Relaxed surfaces of CdP2N2O6H6 (P-3)

Miller indices refer to the conventional cell with roughly a = 5.9 Å, c = 5.1 Å. A slab's termination, or an adsorbate's site, needn't be the most stable one. Unless it was free, the lattice is the bulk crystal's, which may come from another functional.

A (0001) slab (3 Cd, 18 H, 6 N, 18 O and 6 P atoms), relaxed in r2SCAN+D4:
51
Lattice="5.9592 0 0 -2.9796 5.1609 0 0 0 27.2929" pbc="T T F"
H 0.566 2.64 7.198
H -0.976 3.351 7.198
H 0.41 4.331 7.198
O 4.137 0.817 7.409
O 1.619 1.17 7.409
O 3.183 3.174 7.409
N 0 3.441 7.528
P 2.98 1.72 7.771
Cd 0 0 8.572
P 0 3.441 9.329
N 2.98 1.72 9.573
O -0.199 1.992 9.706
O 1.354 3.992 9.706
O -1.155 4.338 9.706
H 2.559 0.841 9.916
H 3.952 1.796 9.916
H 2.428 2.524 9.916
H 0.552 2.635 12.277
H -0.974 3.366 12.277
H 0.422 4.321 12.277
O 4.132 0.818 12.503
O 1.622 1.173 12.503
O 3.185 3.169 12.503
N 0 3.441 12.616
P 2.98 1.72 12.881
Cd 0 0 13.646
P 0 3.441 14.411
N 2.98 1.72 14.676
O -0.205 1.992 14.79
O 1.357 3.987 14.79
O -1.152 4.343 14.79
H 2.557 0.84 15.016
H 3.953 1.795 15.016
H 2.428 2.526 15.016
H 0.551 2.636 17.377
H -0.972 3.365 17.377
H 0.421 4.32 17.377
O 4.135 0.823 17.587
O 1.625 1.169 17.587
O 3.179 3.169 17.587
N 0 3.441 17.72
P 2.98 1.72 17.964
Cd 0 0 18.721
P 0 3.441 19.522
N 2.98 1.72 19.765
O -0.204 1.987 19.884
O 1.361 3.991 19.884
O -1.157 4.344 19.884
H 2.569 0.83 20.094
H 3.956 1.81 20.094
H 2.414 2.521 20.094
